Relaxed structures from a DFT study of H2O adsorbed on Rh(111) precovered with 6.0 Cl per nm²

They can include metastable forms and reference structures, such as a clean host or a free molecule. Learned potentials proposed many of the starting structures, and made any amorphous part.

A slab (Cl6H2ORh64), relaxed in rev-vdW-DF2 with the first 32 atoms held:
73
Lattice="10.7803 0 0 -5.3901 9.336 0 0 0 22.5" pbc="T T F"
Rh 0 1.556 6
Rh 2.695 1.556 6
Rh 5.39 1.556 6
Rh 8.085 1.556 6
Rh -1.347 3.89 6
Rh 1.347 3.89 6
Rh 4.043 3.89 6
Rh 6.738 3.89 6
Rh -2.695 6.224 6
Rh 0 6.224 6
Rh 2.695 6.224 6
Rh 5.39 6.224 6
Rh -4.043 8.558 6
Rh -1.348 8.558 6
Rh 1.348 8.558 6
Rh 4.043 8.558 6
Rh 1.347 0.778 8.2
Rh 4.043 0.778 8.2
Rh 6.738 0.778 8.2
Rh 9.433 0.778 8.2
Rh 0 3.112 8.2
Rh 2.695 3.112 8.2
Rh 5.39 3.112 8.2
Rh 8.085 3.112 8.2
Rh -1.347 5.446 8.2
Rh 1.347 5.446 8.2
Rh 4.043 5.446 8.2
Rh 6.738 5.446 8.2
Rh -2.695 7.78 8.2
Rh 0 7.78 8.2
Rh 2.695 7.78 8.2
Rh 5.39 7.78 8.2
Rh 2.686 0.016 10.375
Rh 10.775 0.005 10.435
Rh 1.338 2.333 10.357
Rh 4.048 2.328 10.366
Rh 6.734 2.346 10.368
Rh 9.417 2.321 10.375
Rh -2.681 4.667 10.371
Rh 0.01 4.665 10.392
Rh 2.686 4.684 10.37
Rh 5.378 4.665 10.367
Rh -4.041 7.012 10.363
Rh -1.354 6.992 10.403
Rh 1.342 7.017 10.392
Rh 4.058 7 10.371
Rh -0.01 9.323 10.369
Rh 2.698 9.331 10.361
Rh 2.691 1.559 12.523
Rh 5.377 1.568 12.522
Rh 8.081 1.556 12.528
Rh -1.347 3.876 12.547
Rh 1.354 3.921 12.516
Rh 4.055 3.896 12.525
Rh 6.729 3.876 12.525
Rh -2.672 6.206 12.528
Rh 2.704 6.237 12.545
Rh 5.389 6.223 12.523
Rh 1.311 8.548 12.521
Rh -0.042 1.55 12.584
Rh -0.005 6.224 12.584
Rh 4.069 8.53 12.577
Rh -4.042 8.597 12.579
Rh -1.366 8.564 12.562
Cl 6.648 0.825 14.413
Cl 2.765 3.196 14.425
Cl 6.733 5.36 14.412
Cl -0.743 2.796 14.599
Cl 3.326 7.297 14.602
Cl -2.667 8.642 14.555
O 0.079 6.146 14.816
H 0.002 5.195 15.051
H 0.993 6.415 15.055

A slab (Cl6H2ORh64), relaxed in rev-vdW-DF2 with the first 32 atoms held:
73
Lattice="10.7803 0 0 -5.3901 9.336 0 0 0 22.5" pbc="T T F"
Rh 0 1.556 6
Rh 2.695 1.556 6
Rh 5.39 1.556 6
Rh 8.085 1.556 6
Rh -1.347 3.89 6
Rh 1.347 3.89 6
Rh 4.043 3.89 6
Rh 6.738 3.89 6
Rh -2.695 6.224 6
Rh 0 6.224 6
Rh 2.695 6.224 6
Rh 5.39 6.224 6
Rh -4.043 8.558 6
Rh -1.348 8.558 6
Rh 1.348 8.558 6
Rh 4.043 8.558 6
Rh 1.347 0.778 8.2
Rh 4.043 0.778 8.2
Rh 6.738 0.778 8.2
Rh 9.433 0.778 8.2
Rh 0 3.112 8.2
Rh 2.695 3.112 8.2
Rh 5.39 3.112 8.2
Rh 8.085 3.112 8.2
Rh -1.347 5.446 8.2
Rh 1.347 5.446 8.2
Rh 4.043 5.446 8.2
Rh 6.738 5.446 8.2
Rh -2.695 7.78 8.2
Rh 0 7.78 8.2
Rh 2.695 7.78 8.2
Rh 5.39 7.78 8.2
Rh 2.691 0.019 10.372
Rh 8.081 0.007 10.366
Rh -1.353 2.345 10.372
Rh 1.333 2.326 10.366
Rh 4.049 2.327 10.367
Rh 6.746 2.336 10.413
Rh 0.009 4.662 10.364
Rh 2.693 4.681 10.365
Rh 5.375 4.657 10.371
Rh 8.081 4.671 10.354
Rh -4.035 6.998 10.393
Rh -1.354 7.007 10.354
Rh 1.333 7 10.37
Rh 4.055 7.003 10.376
Rh 0.005 9.327 10.412
Rh 5.386 9.321 10.405
Rh 2.678 1.555 12.518
Rh -1.344 3.889 12.52
Rh 1.336 3.902 12.518
Rh 4.036 3.897 12.517
Rh -2.697 6.23 12.507
Rh 0.008 6.233 12.53
Rh 2.683 6.212 12.526
Rh 4.072 8.533 12.539
Rh 1.318 8.558 12.549
Rh 5.419 1.539 12.575
Rh -0.018 1.564 12.558
Rh 8.089 1.587 12.568
Rh 6.706 3.888 12.559
Rh 5.389 6.208 12.57
Rh -4.041 8.572 12.579
Rh -1.358 8.587 12.564
Cl 2.592 3.185 14.445
Cl -1.25 5.44 14.411
Cl 2.631 7.702 14.411
Cl 9.456 1.581 14.555
Cl 5.99 4.991 14.591
Cl -2.685 8.685 14.589
O 5.423 1.552 14.819
H 4.568 1.165 15.105
H 5.4 2.495 15.09

A slab (Cl6H2ORh64), relaxed in rev-vdW-DF2 with the first 32 atoms held:
73
Lattice="10.7803 0 0 -5.3901 9.336 0 0 0 22.5" pbc="T T F"
Rh 0 1.556 6
Rh 2.695 1.556 6
Rh 5.39 1.556 6
Rh 8.085 1.556 6
Rh -1.347 3.89 6
Rh 1.347 3.89 6
Rh 4.043 3.89 6
Rh 6.738 3.89 6
Rh -2.695 6.224 6
Rh 0 6.224 6
Rh 2.695 6.224 6
Rh 5.39 6.224 6
Rh -4.043 8.558 6
Rh -1.348 8.558 6
Rh 1.348 8.558 6
Rh 4.043 8.558 6
Rh 1.347 0.778 8.2
Rh 4.043 0.778 8.2
Rh 6.738 0.778 8.2
Rh 9.433 0.778 8.2
Rh 0 3.112 8.2
Rh 2.695 3.112 8.2
Rh 5.39 3.112 8.2
Rh 8.085 3.112 8.2
Rh -1.347 5.446 8.2
Rh 1.347 5.446 8.2
Rh 4.043 5.446 8.2
Rh 6.738 5.446 8.2
Rh -2.695 7.78 8.2
Rh 0 7.78 8.2
Rh 2.695 7.78 8.2
Rh 5.39 7.78 8.2
Rh -1.344 7.007 10.344
Rh 5.389 9.335 10.339
Rh 2.704 0.009 10.401
Rh 5.388 0.002 10.415
Rh 8.08 0.009 10.395
Rh -1.346 2.335 10.356
Rh 1.336 2.336 10.363
Rh 4.039 2.343 10.387
Rh 6.728 2.328 10.366
Rh -2.693 4.679 10.362
Rh 0.005 4.664 10.415
Rh 2.685 4.674 10.358
Rh 5.399 4.662 10.367
Rh 1.353 7 10.405
Rh 4.034 7.012 10.359
Rh 6.734 7 10.391
Rh -0.008 1.54 12.524
Rh 8.07 1.544 12.525
Rh -1.326 3.893 12.535
Rh 4.064 3.89 12.51
Rh 6.733 3.903 12.53
Rh -2.701 6.236 12.545
Rh 2.676 6.231 12.544
Rh 5.419 6.224 12.526
Rh -4.053 8.556 12.547
Rh 4.039 8.57 12.536
Rh 2.687 1.556 12.551
Rh 5.365 1.559 12.582
Rh 1.323 3.878 12.573
Rh 0.003 6.217 12.565
Rh -1.357 8.558 12.554
Rh 1.369 8.556 12.589
Cl 8.105 3.147 14.391
Cl 4.097 5.525 14.4
Cl -1.396 6.974 14.44
Cl 5.396 9.214 14.447
Cl 2.089 2.707 14.574
O 5.296 1.656 14.766
Cl 1.656 8.542 14.907
H 5.763 0.823 15.066
H 4.362 1.601 15.054

A slab (Cl6H2ORh64), relaxed in rev-vdW-DF2 with the first 32 atoms held:
73
Lattice="10.7803 0 0 -5.3901 9.336 0 0 0 22.5" pbc="T T F"
Rh 0 1.556 6
Rh 2.695 1.556 6
Rh 5.39 1.556 6
Rh 8.085 1.556 6
Rh -1.347 3.89 6
Rh 1.347 3.89 6
Rh 4.043 3.89 6
Rh 6.738 3.89 6
Rh -2.695 6.224 6
Rh 0 6.224 6
Rh 2.695 6.224 6
Rh 5.39 6.224 6
Rh -4.043 8.558 6
Rh -1.348 8.558 6
Rh 1.348 8.558 6
Rh 4.043 8.558 6
Rh 1.347 0.778 8.2
Rh 4.043 0.778 8.2
Rh 6.738 0.778 8.2
Rh 9.433 0.778 8.2
Rh 0 3.112 8.2
Rh 2.695 3.112 8.2
Rh 5.39 3.112 8.2
Rh 8.085 3.112 8.2
Rh -1.347 5.446 8.2
Rh 1.347 5.446 8.2
Rh 4.043 5.446 8.2
Rh 6.738 5.446 8.2
Rh -2.695 7.78 8.2
Rh 0 7.78 8.2
Rh 2.695 7.78 8.2
Rh 5.39 7.78 8.2
Rh 5.384 4.668 10.341
Rh 1.348 6.998 10.338
Rh 2.689 0.002 10.357
Rh 5.391 0.002 10.356
Rh 8.08 0.003 10.362
Rh -1.347 2.35 10.375
Rh 1.346 2.326 10.406
Rh 4.035 2.346 10.359
Rh 6.748 2.328 10.401
Rh -2.696 4.678 10.4
Rh -0.003 4.667 10.412
Rh 2.688 4.667 10.39
Rh -1.343 7.003 10.389
Rh 4.042 7.008 10.395
Rh 6.725 7 10.363
Rh -5.383 9.332 10.375
Rh 0.021 1.557 12.542
Rh 2.679 1.564 12.543
Rh 5.421 1.559 12.527
Rh 8.064 1.567 12.546
Rh 4.038 3.904 12.535
Rh 0.002 6.229 12.549
Rh 2.683 6.233 12.548
Rh 5.363 6.212 12.539
Rh 4.053 8.536 12.534
Rh -1.332 8.56 12.506
Rh 1.352 8.558 12.534
Rh -1.369 3.916 12.584
Rh 1.358 3.864 12.584
Rh 6.731 3.881 12.552
Rh -2.699 6.231 12.554
Rh -4.054 8.534 12.56
Cl 9.417 0.748 14.398
Cl 4.105 0.848 14.396
Cl 1.333 7.056 14.44
Cl 5.381 4.542 14.451
Cl -3.312 7.376 14.562
O -1.471 3.997 14.778
Cl 1.503 3.578 14.899
H -1.752 4.903 15.021
H -0.512 3.911 15.056
